Relaxed structures from a DFT study of interstitial H in amorphous In-Ga-Zn oxide (In:Ga:Zn = 4:1:1)

They can include metastable forms and reference structures, such as a clean host or a free molecule. Learned potentials proposed many of the starting structures, and made any amorphous part.

A periodic cell (Ga12HIn48O102Zn12, charge -1), relaxed in r2SCAN:
175
Lattice="13.239 0 0 0 13.239 0 0 0 13.239" pbc="T T T"
In 10.076 9.106 0.027
O 6.945 5.471 0.224
O 10.738 11.182 0.248
O 8.957 7.433 0.399
O 11.093 5.053 0.485
O 5.86 8.126 0.633
O 1.663 1.945 0.685
In 0.658 3.858 0.788
O 11.92 8.328 0.83
O 3.454 9.994 0.75
O 3.92 13.204 0.79
Zn 8.559 2.062 1.002
O 6.828 11.508 0.962
O 8.816 0.141 1.089
In 5.27 4.48 1.108
O 0.437 5.98 1.129
Ga 11.883 6.559 1.054
In 3.743 7.877 1.061
In 4.774 11.403 1.318
In 12.967 0.811 1.373
In 0.29 9.517 1.466
O 6.842 2.727 1.782
In 7.401 7.065 1.815
O 3.628 5.787 1.862
H 9.806 9.581 1.95
O 4.291 2.8 2.114
O 8.925 5.256 2.132
In 2.839 1.029 2.232
O 12.516 2.76 2.159
O 1.644 8.264 2.347
In 10.727 11.287 2.318
Ga 7.773 12.405 2.275
O 1.199 12.956 2.386
In 10.766 4.195 2.472
O 11.559 13.178 2.67
O 9.409 2.551 2.811
O 6.188 5.521 2.876
Ga 5.761 1.758 2.977
O 11.638 6.144 2.964
O 12.565 10.542 2.985
O 4.224 8.222 3.109
Zn 3.014 3.793 3.176
O 1.192 4.437 3.155
In 0.858 6.477 3.234
In 7.721 4.078 3.342
O 4.816 10.99 3.32
O 7.394 8.536 3.383
O 8.972 11.542 3.361
O 6.832 0.11 3.583
O 4.397 0.574 3.648
In 4.428 6.235 3.89
In 10.773 1.415 3.961
O 2.208 2.087 4.085
In 0.235 12.368 4.116
In 2.548 8.947 4.202
In 0.152 3.001 4.261
In 5.609 9.189 4.348
Ga 11.221 7.152 4.45
O 6.603 2.545 4.537
O 11.255 3.615 4.546
In 8.557 9.848 4.493
Ga 5.506 12.187 4.514
O 12.997 7.708 4.56
O 10.447 8.841 4.695
O 12.709 1.109 4.842
O 3.954 4.367 4.756
O 2.383 6.838 4.814
O 1.285 10.428 4.856
O 8.25 5.143 5.067
In 12.527 9.678 5.072
Ga 3.262 0.809 5.151
O 6.687 10.826 5.235
O 9.678 0.419 5.369
O 5.432 7.275 5.432
O 12.092 11.643 5.579
O 1.777 13 5.552
In 7.816 1.17 5.653
Zn 5.349 3.428 5.694
O 3.863 9.655 5.687
O 4.347 12.588 5.944
O 10.745 6.559 6.146
Zn 2.738 3.518 6.179
In 9.909 4.57 6.165
Zn 2.64 11.181 6.269
O 4.047 2.015 6.393
O 0.823 3.079 6.377
In 7.027 6.235 6.411
O 9.116 10.583 6.453
Ga 2.125 6.452 6.635
O 7.921 8.112 6.7
In 10.443 12.201 6.699
In 0.517 0.916 6.773
O 8.734 2.732 6.824
O 0.387 5.851 6.928
In 9.903 8.646 7.025
Zn 4.539 8.35 7.051
O 12.096 8.965 7.096
O 6.926 13.151 7.06
O 6.034 4.381 7.154
Zn 7.207 11.05 7.184
O 2.998 5 7.328
Zn 12.288 7.063 7.411
O 11.374 3.839 7.521
Ga 13.18 4.196 7.609
O 2.678 7.869 7.643
In 4.949 0.545 7.671
O 11.954 0.664 7.699
O 1.541 11.257 7.901
O 8.66 5.336 7.957
O 5.734 9.742 8.041
In 10.369 2.104 8.076
O 5.688 6.92 8.099
O 9.568 0.139 8.335
O 1.952 1.023 8.278
In 7.483 3.588 8.511
In 13.059 10.308 8.507
O 11.028 11.015 8.523
In 4.59 5.191 8.633
In 7.078 8.289 8.812
O 6.229 1.74 8.957
O 9.177 8.424 9.114
O 4.225 12.535 9.111
O 11.568 6.906 9.219
O 7.667 11.251 9.197
In 7.754 0.215 9.335
O 0.494 3.918 9.32
Zn 1.926 2.572 9.438
In 2.042 12.541 9.521
In 11.385 12.944 9.515
O 8.916 2.47 9.649
In 9.719 6.052 9.602
In 2.473 7.982 9.721
In 5.067 10.751 9.718
O 0.489 8.735 9.787
O 3.522 3.53 9.942
O 6.137 4.424 9.984
In 9.499 10.321 10.029
O 3.434 6.236 10.139
O 13.147 11.896 10.111
O 3.291 9.767 10.223
O 11.39 1.643 10.483
Zn 5.246 2.664 10.485
O 10.779 4.462 10.565
Ga 12.246 7.972 10.595
O 6.367 8.03 10.822
O 1.384 1.405 10.941
In 12.785 4.694 11.02
O 10.298 12.052 11.039
Ga 10.007 2.877 11.111
O 8.447 5.865 11.171
Ga 3.179 4.803 11.289
O 11.18 9.325 11.275
O 7.576 0.096 11.416
In 6.352 5.978 11.494
O 2.556 12.181 11.499
Ga 12.918 1.564 11.586
O 4.726 1.334 11.716
O 12.766 6.662 11.758
O 5.469 11.047 11.756
Zn 5.744 12.994 11.885
In 12.244 11.366 12.002
O 8.519 10.124 12.062
In 2.561 10.2 12.148
O 1.575 4.791 12.162
In 2.836 0.803 12.376
O 4.651 4.845 12.353
In 6.604 9.387 12.437
O 12.661 3.147 12.452
O 2.578 7.969 12.462
In 8.863 12.202 12.605
O 12.601 0.147 12.717
O 9.203 3.084 12.733
Zn 1.242 6.713 12.716
O 0.585 10.369 12.899
In 9.061 5.269 13.113

A periodic cell (Ga12HIn48O102Zn12, charge -1), relaxed in HSE06:
175
Lattice="13.239 0 0 0 13.239 0 0 0 13.239" pbc="T T T"
In 10.085 9.105 0.027
O 6.952 5.475 0.228
O 10.772 11.184 0.233
O 8.968 7.431 0.403
O 11.088 5.055 0.506
O 5.888 8.18 0.644
O 1.63 1.972 0.693
O 3.462 10.001 0.741
In 0.637 3.852 0.774
O 11.93 8.304 0.805
O 3.742 13.187 0.812
O 6.59 11.98 0.852
Zn 8.575 2.082 0.998
O 8.885 0.156 1.074
In 5.265 4.514 1.114
O 0.429 5.956 1.147
Ga 11.881 6.548 1.087
In 3.775 7.9 1.073
In 12.961 0.826 1.395
In 4.657 11.459 1.383
In 0.255 9.511 1.482
O 6.844 2.718 1.797
In 7.406 7.087 1.803
O 3.656 5.823 1.87
H 9.857 9.574 1.936
O 4.288 2.851 2.116
O 8.927 5.253 2.142
In 2.795 1.101 2.235
O 12.514 2.78 2.167
Ga 7.716 12.529 2.217
In 10.705 11.334 2.294
O 1.604 8.282 2.386
O 1.174 13.009 2.438
In 10.76 4.197 2.487
O 11.532 13.205 2.667
O 9.413 2.563 2.818
O 6.199 5.547 2.865
Ga 5.736 1.794 2.993
O 11.619 6.148 2.977
O 12.529 10.562 2.974
O 4.2 8.241 3.125
Zn 3.01 3.832 3.195
O 1.185 4.466 3.214
O 8.863 11.489 3.197
In 7.712 4.094 3.339
In 0.846 6.489 3.25
O 4.913 10.996 3.324
O 7.391 8.536 3.382
O 6.842 0.142 3.634
O 4.381 0.595 3.598
In 4.442 6.252 3.888
In 10.772 1.431 3.967
O 2.216 2.118 4.112
In 0.23 12.371 4.135
In 2.525 8.927 4.236
In 0.142 3.015 4.263
In 5.609 9.181 4.349
O 6.6 2.572 4.539
O 11.247 3.613 4.548
Ga 11.2 7.162 4.452
In 8.554 9.872 4.45
Ga 5.57 12.178 4.546
O 12.972 7.716 4.564
O 10.421 8.842 4.68
O 12.707 1.126 4.834
O 3.974 4.395 4.761
O 2.374 6.837 4.828
O 1.262 10.421 4.85
Ga 3.274 0.798 5.128
O 8.23 5.127 5.084
In 12.497 9.686 5.054
O 9.665 0.393 5.327
O 6.698 10.787 5.26
O 5.441 7.278 5.427
In 7.824 1.182 5.622
O 12.07 11.647 5.559
O 1.774 13.015 5.562
Zn 5.343 3.43 5.71
O 3.858 9.658 5.68
O 4.356 12.592 5.901
O 10.727 6.552 6.134
Zn 2.739 3.502 6.162
In 9.896 4.57 6.168
Zn 2.619 11.181 6.262
O 4.05 1.994 6.391
O 0.811 3.095 6.372
In 7.016 6.224 6.421
O 9.132 10.585 6.409
Ga 2.136 6.425 6.643
O 7.917 8.077 6.737
In 10.435 12.211 6.694
In 0.504 0.947 6.756
O 8.74 2.72 6.811
O 0.396 5.864 6.978
In 9.877 8.66 7.022
O 6.92 13.15 6.982
Zn 4.552 8.362 7.056
O 12.058 8.971 7.075
O 6.039 4.369 7.176
Zn 7.237 11.049 7.198
O 3.013 4.974 7.33
Zn 12.263 7.066 7.395
O 11.371 3.837 7.508
In 4.987 0.52 7.634
Ga 13.174 4.197 7.613
O 2.696 7.849 7.63
O 11.945 0.682 7.681
O 1.524 11.213 7.9
O 8.663 5.302 7.972
In 10.364 2.111 8.064
O 5.682 6.902 8.099
O 5.741 9.746 8.104
O 9.574 0.156 8.329
O 1.865 1.021 8.302
In 7.483 3.561 8.511
In 13.037 10.294 8.491
O 11.039 11.037 8.501
In 4.593 5.173 8.648
In 7.071 8.27 8.814
O 6.257 1.684 8.956
O 4.157 12.507 8.999
O 9.154 8.476 9.105
O 11.517 6.93 9.202
O 7.742 11.289 9.17
O 0.496 3.908 9.316
In 7.784 0.203 9.369
Zn 1.919 2.562 9.468
In 2.008 12.527 9.484
In 11.404 12.954 9.491
O 8.943 2.488 9.64
In 9.734 5.99 9.601
In 2.449 7.955 9.68
O 0.47 8.715 9.747
In 4.982 10.781 9.725
O 3.54 3.481 9.986
O 6.132 4.372 9.982
In 9.514 10.329 10.027
O 3.378 6.199 10.118
O 13.143 11.892 10.1
O 3.298 9.684 10.263
O 11.402 1.612 10.513
Zn 5.249 2.564 10.504
O 10.825 4.437 10.539
Ga 12.235 7.959 10.579
O 6.413 7.925 10.813
O 1.4 1.396 10.986
In 12.816 4.68 11.016
O 10.363 12.026 11.017
Ga 10.033 2.875 11.11
O 8.485 5.811 11.179
Ga 3.192 4.784 11.3
O 11.179 9.308 11.277
O 7.686 0.111 11.437
O 2.56 12.127 11.437
In 6.396 5.896 11.482
Ga 12.929 1.55 11.615
O 12.814 6.646 11.702
O 5.538 11.003 11.696
O 4.808 1.218 11.765
In 12.283 11.368 11.996
O 8.518 10.152 12.113
O 1.59 4.773 12.176
In 2.544 10.166 12.155
Zn 5.942 12.94 12.185
In 2.877 0.74 12.332
In 6.605 9.328 12.346
O 12.657 3.149 12.441
O 4.665 4.851 12.357
O 2.579 7.958 12.537
In 8.988 12.234 12.585
O 12.613 0.14 12.747
O 9.219 3.097 12.724
Zn 1.247 6.69 12.732
O 0.587 10.362 12.923
In 9.068 5.27 13.136

A periodic cell (Ga12HIn48O102Zn12, charge -1), relaxed in r2SCAN:
175
Lattice="13.239 0 0 0 13.239 0 0 0 13.239" pbc="T T T"
O 7.038 5.389 0.201
O 10.704 10.912 0.301
O 11.127 5.031 0.486
O 5.983 7.879 0.484
O 4.102 9.988 0.468
O 9.161 7.373 0.572
O 1.658 1.994 0.747
O 7.014 11.145 0.684
In 0.69 3.935 0.821
O 3.667 13.11 0.82
O 11.807 8.343 0.901
Zn 8.565 1.957 1.015
In 3.9 7.864 1.01
O 9.034 13.224 0.959
In 5.334 4.464 1.091
Ga 11.799 6.57 1.125
O 0.395 6.054 1.153
In 13.012 0.936 1.405
In 4.971 11.64 1.371
In 0.12 9.56 1.55
O 6.88 2.837 1.705
In 7.473 6.993 1.821
O 3.656 5.758 1.863
Ga 7.779 12.27 1.968
O 6.332 0.078 2.09
O 4.29 2.757 2.053
O 12.557 2.866 2.201
O 8.952 5.225 2.163
In 10.7 11.689 2.181
In 2.83 1.018 2.313
O 1.598 8.39 2.353
In 10.767 4.157 2.471
O 1.147 13.002 2.455
O 11.575 0.174 2.731
Ga 5.762 1.708 2.77
O 9.413 2.502 2.806
O 6.212 5.519 2.871
O 11.627 6.102 2.994
O 12.369 10.672 2.99
Zn 3.064 3.806 3.149
O 4.209 8.234 3.059
O 8.894 11.371 3.11
O 1.242 4.487 3.175
In 0.889 6.532 3.213
In 7.727 4.029 3.337
O 7.418 8.53 3.325
O 4.947 11.02 3.334
O 4.429 0.567 3.74
In 4.439 6.235 3.863
In 10.744 1.517 4.129
O 2.231 2.126 4.12
In 2.531 8.991 4.181
In 0.213 12.439 4.189
In 0.191 3.049 4.29
In 5.619 9.172 4.287
O 6.64 2.407 4.42
Ga 11.219 7.148 4.436
O 12.98 7.756 4.514
In 8.538 9.833 4.499
O 11.232 3.634 4.586
O 10.423 8.826 4.62
H 6.817 13.126 4.6
O 4.023 4.354 4.738
Ga 5.497 12.153 4.676
O 2.397 6.868 4.79
O 1.236 10.47 4.822
O 12.705 1.182 4.936
In 12.46 9.724 5.027
O 8.217 5.094 5.085
Ga 3.29 0.822 5.199
O 9.606 0.311 5.326
O 6.688 10.708 5.318
O 5.428 7.287 5.401
Zn 5.439 3.363 5.615
O 3.852 9.688 5.636
O 1.774 13.051 5.592
O 12.124 11.68 5.661
In 7.764 1.103 5.777
O 10.737 6.57 6.134
O 4.301 12.556 6.071
Zn 2.803 3.554 6.168
In 9.892 4.575 6.187
Zn 2.627 11.209 6.27
O 4.087 2.035 6.416
O 0.869 3.129 6.407
In 7.002 6.22 6.406
O 9.169 10.559 6.418
Ga 2.147 6.473 6.609
O 7.901 8.101 6.677
In 10.441 12.201 6.73
In 0.555 0.984 6.837
O 8.744 2.683 6.834
O 0.409 5.876 6.913
Zn 4.563 8.364 6.99
In 9.888 8.587 6.982
O 6.025 4.345 7.131
O 12.069 8.98 7.058
Zn 7.242 10.991 7.211
O 3.026 5.04 7.323
O 6.896 13.118 7.27
Zn 12.309 7.09 7.374
O 11.388 3.867 7.534
Ga 13.198 4.234 7.633
O 2.702 7.913 7.585
In 4.888 0.591 7.768
O 12.001 0.717 7.778
O 1.571 11.276 7.927
O 8.664 5.306 7.963
O 5.719 9.725 8.024
In 10.4 2.134 8.125
O 5.704 6.919 8.079
O 9.605 0.156 8.348
O 2.016 1.052 8.328
In 7.457 3.584 8.528
In 13.069 10.333 8.458
O 11.061 11.036 8.519
In 4.602 5.212 8.653
In 7.08 8.294 8.836
O 6.197 1.794 9.021
O 9.209 8.345 9.067
O 7.808 11.178 9.131
O 11.6 6.814 9.173
O 4.224 12.588 9.238
In 7.75 0.177 9.283
O 0.489 3.936 9.35
Zn 1.932 2.602 9.498
In 9.721 6.033 9.602
In 2.469 8.023 9.646
In 2.021 12.554 9.577
In 11.394 12.939 9.553
O 8.927 2.498 9.651
O 0.482 8.708 9.663
In 4.965 10.7 9.651
In 9.557 10.265 9.95
O 3.516 3.593 9.993
O 6.162 4.505 10.019
O 3.4 6.289 10.131
O 13.151 11.882 10.144
O 3.212 9.789 10.276
O 11.38 1.625 10.533
Zn 5.25 2.755 10.546
Ga 12.29 7.914 10.494
O 10.758 4.459 10.637
O 6.301 8.112 10.812
O 1.351 1.396 10.967
Ga 9.999 2.843 11.135
In 12.779 4.692 11.065
O 10.355 11.979 11.087
O 8.504 6.04 11.229
O 11.245 9.28 11.178
O 7.566 0.118 11.345
Ga 3.182 4.888 11.324
O 5.587 11.156 11.54
Ga 12.894 1.546 11.642
In 6.382 6.104 11.567
O 2.525 12.192 11.551
Zn 5.658 13.067 11.61
O 12.79 6.685 11.737
O 4.686 1.415 11.77
O 8.523 9.969 11.902
In 12.267 11.348 12.052
O 1.581 4.852 12.21
In 2.627 10.242 12.268
In 2.797 0.829 12.419
O 4.66 4.971 12.378
O 12.698 3.142 12.495
In 6.468 9.494 12.49
In 8.735 12.049 12.455
O 2.572 8.043 12.603
O 12.563 0.134 12.8
O 9.227 3.023 12.764
Zn 1.221 6.79 12.758
In 10.089 8.952 12.982
O 0.616 10.4 13.005
In 9.11 5.204 13.099

A periodic cell (Ga12HIn48O102Zn12, charge -1), relaxed in HSE06:
175
Lattice="13.239 0 0 0 13.239 0 0 0 13.239" pbc="T T T"
O 7.022 5.463 0.214
O 10.727 10.913 0.308
O 11.107 5.047 0.499
O 9.122 7.417 0.549
O 5.977 8.005 0.554
O 3.964 10.049 0.557
O 6.973 11.181 0.646
O 1.658 1.99 0.759
In 0.697 3.919 0.814
O 3.664 13.127 0.829
O 11.82 8.323 0.89
O 9.015 13.237 0.918
Zn 8.569 1.984 1.005
In 3.908 7.926 1.038
In 5.335 4.501 1.103
Ga 11.821 6.558 1.143
O 0.402 6.024 1.17
In 13.022 0.939 1.433
In 4.953 11.646 1.383
In 0.115 9.553 1.546
O 6.878 2.871 1.71
In 7.458 7.043 1.818
O 3.694 5.794 1.863
Ga 7.767 12.283 1.923
O 6.332 0.097 2.093
O 4.295 2.781 2.06
O 12.568 2.878 2.199
O 8.956 5.243 2.169
In 10.712 11.686 2.183
In 2.836 1.037 2.314
O 1.55 8.389 2.403
In 10.767 4.165 2.476
O 1.15 13.03 2.494
O 11.55 0.186 2.706
Ga 5.766 1.725 2.767
O 9.422 2.518 2.797
O 6.227 5.553 2.876
O 11.624 6.109 3.004
O 12.373 10.67 2.979
O 4.184 8.249 3.092
O 8.889 11.374 3.059
Zn 3.067 3.812 3.171
O 1.244 4.501 3.216
In 0.872 6.531 3.239
In 7.725 4.055 3.331
O 7.416 8.545 3.348
O 4.991 11.028 3.334
O 4.422 0.581 3.733
In 4.447 6.249 3.862
In 10.745 1.52 4.114
O 2.234 2.132 4.128
In 2.512 8.98 4.212
In 0.231 12.433 4.211
In 0.188 3.049 4.283
In 5.614 9.179 4.291
O 6.65 2.413 4.417
Ga 11.204 7.159 4.438
O 12.962 7.753 4.54
In 8.542 9.866 4.472
O 11.229 3.627 4.576
O 10.41 8.833 4.601
H 6.829 13.133 4.577
O 4.036 4.375 4.742
Ga 5.514 12.153 4.68
O 2.386 6.869 4.804
O 1.221 10.465 4.839
O 12.706 1.185 4.917
In 12.442 9.726 5.021
O 8.207 5.083 5.098
Ga 3.291 0.818 5.194
O 9.616 0.326 5.324
O 6.694 10.699 5.324
O 5.435 7.291 5.4
Zn 5.439 3.361 5.615
O 3.846 9.69 5.64
O 12.097 11.682 5.627
O 1.769 13.064 5.615
In 7.775 1.108 5.761
O 10.715 6.574 6.127
O 4.305 12.558 6.054
Zn 2.807 3.546 6.166
In 9.884 4.578 6.186
Zn 2.616 11.21 6.282
O 4.087 2.02 6.422
O 0.859 3.141 6.398
In 6.995 6.216 6.41
O 9.181 10.556 6.392
Ga 2.149 6.461 6.616
O 7.893 8.078 6.718
In 10.437 12.201 6.723
In 0.537 1.013 6.827
O 8.74 2.677 6.827
O 0.413 5.888 6.952
Zn 4.575 8.361 6.991
In 9.866 8.589 6.981
O 6.032 4.342 7.134
O 12.039 8.993 7.05
Zn 7.252 10.966 7.215
O 6.909 13.119 7.242
O 3.033 5.03 7.322
Zn 12.29 7.099 7.363
O 11.385 3.86 7.509
Ga 13.191 4.237 7.631
O 2.72 7.891 7.59
In 4.916 0.567 7.745
O 11.996 0.739 7.777
O 1.559 11.248 7.947
O 8.673 5.284 7.971
In 10.39 2.139 8.106
O 5.708 6.903 8.088
O 5.724 9.71 8.072
O 9.616 0.165 8.338
O 1.944 1.051 8.348
In 7.46 3.57 8.517
In 13.055 10.326 8.463
O 11.074 11.058 8.511
In 4.6 5.205 8.651
In 7.082 8.271 8.851
O 6.212 1.763 9.003
O 9.2 8.367 9.065
O 7.863 11.188 9.106
O 11.57 6.83 9.164
O 4.182 12.558 9.166
In 7.762 0.149 9.252
O 0.487 3.935 9.343
Zn 1.919 2.597 9.523
In 11.399 12.953 9.544
O 8.949 2.518 9.636
In 9.737 5.99 9.599
In 2.443 7.991 9.629
O 0.468 8.688 9.632
In 4.878 10.686 9.644
In 1.991 12.561 9.564
In 9.58 10.264 9.943
O 3.52 3.58 9.994
O 6.157 4.475 9.994
O 3.386 6.273 10.132
O 13.139 11.892 10.149
O 3.193 9.723 10.31
Zn 5.239 2.707 10.522
Ga 12.287 7.901 10.487
O 11.376 1.603 10.572
O 10.808 4.44 10.6
O 6.368 8.046 10.836
O 1.351 1.4 11.006
Ga 10.009 2.862 11.127
In 12.807 4.684 11.059
O 10.382 11.972 11.081
O 8.527 5.953 11.221
O 11.244 9.258 11.178
O 7.574 0.083 11.304
Ga 3.207 4.871 11.329
In 6.415 6.034 11.526
O 5.572 11.093 11.51
O 2.529 12.171 11.519
Zn 5.686 13.013 11.616
O 4.681 1.348 11.735
Ga 12.892 1.547 11.668
O 12.846 6.668 11.696
O 8.554 9.996 11.907
In 12.275 11.378 12.061
O 1.615 4.831 12.226
In 2.598 10.232 12.277
In 2.803 0.794 12.414
O 4.697 4.924 12.363
In 8.766 12.069 12.429
O 12.709 3.158 12.494
In 6.532 9.484 12.457
O 9.218 3.055 12.746
O 2.566 8.046 12.664
O 12.581 0.142 12.833
Zn 1.246 6.758 12.776
In 10.114 8.963 12.984
O 0.596 10.403 13.01
In 9.093 5.225 13.135

A periodic cell (Ga12HIn48O102Zn12, charge -1), relaxed in r2SCAN:
175
Lattice="13.239 0 0 0 13.239 0 0 0 13.239" pbc="T T T"
O 6.947 5.467 0.238
O 10.719 11.046 0.354
O 11.088 5.096 0.478
O 8.967 7.504 0.486
O 5.857 8.096 0.581
O 1.661 1.982 0.679
O 3.445 9.951 0.679
O 6.603 11.403 0.692
In 0.695 3.918 0.769
O 3.812 13.215 0.824
O 8.761 0.011 1.031
Zn 8.557 1.979 1.028
In 3.751 7.858 1.012
O 11.771 8.377 1.017
In 5.26 4.451 1.112
O 0.429 6.032 1.14
Ga 11.861 6.587 1.108
In 4.617 11.422 1.344
In 12.968 0.948 1.379
In 0.136 9.608 1.59
O 6.823 2.699 1.733
O 3.608 5.808 1.836
In 7.363 7.044 1.821
Ga 7.608 12.164 2.02
O 4.273 2.798 2.131
O 12.587 2.913 2.148
O 8.921 5.299 2.158
In 2.797 1.071 2.262
O 1.576 8.346 2.34
In 10.652 11.702 2.347
O 1.12 13.019 2.433
O 11.379 0.339 2.523
In 10.773 4.183 2.463
O 9.395 2.6 2.742
O 8.782 10.892 2.666
Ga 5.791 1.703 2.937
O 6.165 5.475 2.871
O 11.667 6.107 2.994
O 4.225 8.224 3.073
O 12.406 10.747 3.063
Zn 3.011 3.781 3.224
In 0.884 6.506 3.236
In 7.725 4.043 3.321
O 1.22 4.478 3.253
O 4.794 10.96 3.319
O 6.8 13.191 3.316
O 7.368 8.412 3.447
O 4.404 0.563 3.637
In 4.417 6.231 3.867
O 2.192 2.076 4.115
In 10.55 1.425 4.161
In 2.567 8.976 4.161
In 0.284 12.401 4.218
In 0.102 2.998 4.267
Ga 11.252 7.16 4.436
In 5.609 9.175 4.353
In 8.579 9.77 4.442
O 6.626 2.463 4.503
O 13.006 7.767 4.531
Ga 5.543 12.195 4.453
H 9.1 12.422 4.463
O 11.219 3.604 4.569
O 10.476 8.844 4.617
O 10.059 12.343 4.568
O 3.992 4.368 4.774
O 2.405 6.874 4.803
O 1.293 10.452 4.792
O 12.623 1.083 4.889
O 8.219 5.071 5.092
In 12.515 9.72 5.09
Ga 3.317 0.813 5.161
O 6.762 10.843 5.162
O 5.401 7.262 5.43
O 1.838 13.015 5.59
In 8.104 1.278 5.689
Zn 5.411 3.387 5.66
O 3.875 9.658 5.677
O 12.368 11.645 5.939
O 4.43 12.585 5.924
O 10.742 6.582 6.131
Zn 2.767 3.523 6.173
In 9.912 4.585 6.191
Zn 2.684 11.183 6.267
O 4.077 2.02 6.392
O 0.84 3.096 6.366
In 6.988 6.195 6.402
O 9.125 10.454 6.44
Ga 2.156 6.461 6.618
O 7.889 8.056 6.696
In 10.478 12.023 6.715
In 0.565 0.948 6.788
O 0.413 5.875 6.895
O 8.841 2.8 6.983
Zn 4.543 8.323 7.037
In 9.879 8.521 7.013
O 7.044 13.21 7.026
O 12.072 8.948 7.091
Zn 7.247 11.045 7.141
O 6.038 4.341 7.164
O 2.993 5 7.34
Zn 12.314 7.06 7.417
O 11.419 3.95 7.546
In 5.036 0.553 7.635
Ga 13.233 4.226 7.609
O 2.685 7.877 7.639
O 12.123 0.881 7.9
O 1.63 11.231 7.915
O 8.643 5.371 7.993
O 5.779 9.739 7.995
O 5.667 6.904 8.1
O 9.695 0.171 8.162
In 10.506 2.217 8.242
O 2.009 1.044 8.288
In 13.112 10.315 8.444
In 7.504 3.594 8.554
In 4.599 5.156 8.639
O 11.069 10.996 8.551
In 7.077 8.255 8.812
O 6.26 1.744 8.955
O 9.19 8.37 9.108
O 7.834 11.276 9.082
O 4.239 12.558 9.065
In 7.852 0.23 9.222
O 11.589 6.847 9.218
O 0.519 3.953 9.335
Zn 1.927 2.579 9.451
In 2.061 12.561 9.517
In 11.452 12.934 9.493
In 9.718 6.045 9.632
In 4.946 10.706 9.604
O 8.917 2.392 9.703
In 2.462 7.939 9.719
O 0.483 8.713 9.74
O 3.536 3.515 9.975
O 6.155 4.424 10.015
In 9.529 10.296 9.973
O 3.449 6.215 10.133
O 13.182 11.862 10.118
O 3.202 9.761 10.189
O 11.36 1.611 10.54
Zn 5.26 2.632 10.486
O 10.761 4.395 10.531
Ga 12.258 7.954 10.554
O 6.377 8.037 10.823
O 1.376 1.399 10.948
In 12.756 4.702 11.022
O 10.384 12.025 11.047
Ga 9.983 2.841 11.178
O 8.479 5.902 11.233
O 11.186 9.299 11.245
O 7.607 0.074 11.306
Ga 3.184 4.805 11.302
In 6.359 6.003 11.517
O 2.547 12.165 11.503
Ga 12.915 1.56 11.603
O 5.468 11.029 11.559
O 4.743 1.288 11.714
Zn 5.761 12.937 11.735
O 12.722 6.679 11.781
O 8.518 10.119 11.999
In 12.252 11.381 12.04
In 2.476 10.173 12.122
O 1.567 4.825 12.162
In 2.837 0.798 12.372
O 4.65 4.864 12.371
O 2.57 7.955 12.388
In 6.55 9.461 12.434
O 12.666 3.154 12.456
In 8.874 12.187 12.491
Zn 1.21 6.749 12.717
O 12.604 0.146 12.754
O 9.203 3.066 12.791
O 0.527 10.328 12.965
In 10.082 9.065 13.112
In 9.052 5.267 13.165
